Relaxed point defects in Ca4As2O (I4/mmm)

Each is one defect in a periodic cell, named by the atoms that it adds and removes. Nearby atoms may have rearranged, and its site needn't be the most stable one. Unless it was free, the lattice is the bulk crystal's, which may come from another functional.

Se in place of one As atom (As31Ca64O16Se, charge +1), relaxed in r2SCAN+rVV10:
112
Lattice="-9.0386 -9.0386 0 9.0386 -9.0386 0 0 0 15.3287" pbc="T T T"
O 0 -0.001 0.005
As -2.261 -11.303 2.092
As 2.265 -11.303 2.093
As -6.788 -6.789 2.1
As -2.262 -6.776 2.091
As 2.265 -6.776 2.092
As 6.79 -6.79 2.1
As 2.251 -2.25 2.1
As -2.249 -2.25 2.101
Ca 0.001 -13.56 2.609
Ca -4.52 -9.039 2.609
Ca 0.001 -9.039 2.608
Ca 4.52 -9.039 2.609
Ca -4.519 -4.519 2.593
Ca 0.001 -4.519 2.609
Ca 4.519 -4.52 2.594
Ca 0 0 2.57
Ca -2.253 -11.294 5.019
Ca 2.254 -11.294 5.019
Ca -2.254 -6.785 5.019
Ca 2.254 -6.785 5.019
Ca -6.698 -6.7 5.025
Ca 6.698 -6.7 5.025
Ca -2.341 -2.341 5.025
Ca 2.341 -2.341 5.026
As -0.001 -13.579 5.549
As -4.538 -9.039 5.549
As -0.001 -9.041 5.547
As 4.538 -9.039 5.549
As -4.521 -4.519 5.548
As -0.002 -4.501 5.549
As 4.518 -4.521 5.548
Se 9.035 -9.038 5.558
O -2.26 -11.3 7.645
Ca 0 -11.298 7.649
O 2.26 -11.3 7.645
Ca -2.257 -9.039 7.649
Ca 2.258 -9.04 7.649
O -6.785 -6.786 7.591
O -2.26 -6.779 7.646
Ca 0 -6.781 7.649
O 2.26 -6.779 7.644
O 6.785 -6.786 7.594
O -2.253 -2.254 7.593
O 2.254 -2.254 7.587
Ca 0 -15.786 7.665
Ca -2.262 -13.555 7.659
Ca 2.262 -13.555 7.659
Ca -4.515 -11.3 7.659
Ca 4.516 -11.3 7.659
Ca -6.748 -9.039 7.664
Ca 6.748 -9.039 7.665
Ca -4.515 -6.778 7.659
Ca 4.516 -6.778 7.659
Ca -2.261 -4.524 7.659
Ca 2.262 -4.524 7.658
Ca 0 -2.293 7.665
As 0.001 -13.569 9.748
As -4.53 -9.039 9.748
As 0.002 -9.04 9.749
As 4.53 -9.039 9.748
As -4.518 -4.52 9.747
As 0.002 -4.508 9.748
As 4.52 -4.519 9.748
As 0.001 -0.001 9.708
Ca -2.254 -11.294 10.287
Ca 2.255 -11.294 10.287
Ca -6.772 -6.773 10.297
Ca -2.255 -6.784 10.287
Ca 2.255 -6.784 10.287
Ca 6.773 -6.773 10.297
Ca -2.265 -2.266 10.296
Ca 2.266 -2.265 10.298
Ca 0 -13.551 12.695
Ca -4.512 -9.039 12.695
Ca 0 -9.04 12.693
Ca 4.512 -9.04 12.695
Ca -4.519 -4.52 12.694
Ca 0 -4.527 12.696
Ca 4.519 -4.52 12.694
Ca 0 -0.001 12.682
As -2.263 -11.302 13.216
As 2.26 -11.301 13.216
As -6.784 -6.782 13.216
As -2.263 -6.778 13.215
As 2.26 -6.778 13.216
As 6.78 -6.782 13.215
As -2.258 -2.258 13.216
As 2.256 -2.258 13.216
Ca 0 -15.816 15.31
Ca -2.258 -13.557 15.317
O 0 -13.559 15.318
Ca 2.258 -13.557 15.317
Ca -4.517 -11.298 15.317
Ca 0 -11.299 15.319
Ca 4.518 -11.298 15.317
Ca -6.777 -9.039 15.31
O -4.52 -9.039 15.318
Ca -2.259 -9.04 15.319
O 0 -9.039 15.319
Ca 2.259 -9.039 15.319
O 4.52 -9.039 15.318
Ca 6.777 -9.039 15.31
Ca -4.517 -6.781 15.317
Ca 0 -6.78 15.319
Ca 4.518 -6.781 15.317
O -4.519 -4.52 15.327
Ca -2.258 -4.522 15.317
O 0 -4.519 15.318
Ca 2.258 -4.522 15.317
O 4.519 -4.52 15.327
Ca 0 -2.262 15.31

Se in place of one As atom (As13Ca28O7Se, charge +1), relaxed in HSE06:
49
Lattice="9.0386 -4.5193 0 2.2596 6.7789 -7.6644 2.2596 6.7789 7.6644" pbc="T T T"
Ca 6.786 4.518 -7.654
O 2.265 6.778 -7.638
As 4.509 4.533 -5.547
As 9.053 4.513 -5.544
Ca 2.26 6.774 -5.075
Ca 6.808 2.249 -5.043
Ca 6.759 6.79 -5.039
Ca 8.954 -0.1 -2.624
Ca 4.606 4.425 -2.625
Ca 8.965 4.614 -2.629
Ca 4.613 9.141 -2.626
As 2.265 2.273 -2.096
As 6.815 2.25 -2.106
Se 2.263 6.774 -2.1
As 6.759 6.78 -2.106
As 11.301 6.757 -2.104
O 9.05 0.004 -0.054
O 4.516 4.523 -0.064
O 9.048 4.513 -0.059
O 4.515 9.033 -0.06
Ca 9.032 -2.265 0.004
Ca 2.266 0.002 -0.01
O 4.526 -0.001 -0.002
Ca 6.781 -0.011 0.019
Ca 4.533 2.254 0.01
Ca 9.015 2.257 0.014
Ca 2.263 4.484 0.018
Ca 6.782 4.518 0.014
Ca 11.301 4.556 0.021
Ca 4.55 6.78 0.011
Ca 9.036 6.782 0.012
Ca 6.784 9.047 0.016
O 9.04 9.036 -0.001
Ca 11.301 9.032 -0.01
Ca 4.528 11.302 0.003
As 2.248 2.262 2.105
As 6.782 2.265 2.102
As 2.262 6.777 2.056
As 6.776 6.779 2.102
As 11.307 6.783 2.119
Ca 9.039 -0.005 2.645
Ca 4.538 4.53 2.644
Ca 9.026 4.501 2.637
Ca 4.523 9.042 2.645
Ca 6.781 2.262 5.032
Ca 2.265 6.778 5.012
Ca 6.788 6.776 5.036
As 4.539 4.527 5.571
As 9.036 4.502 5.561
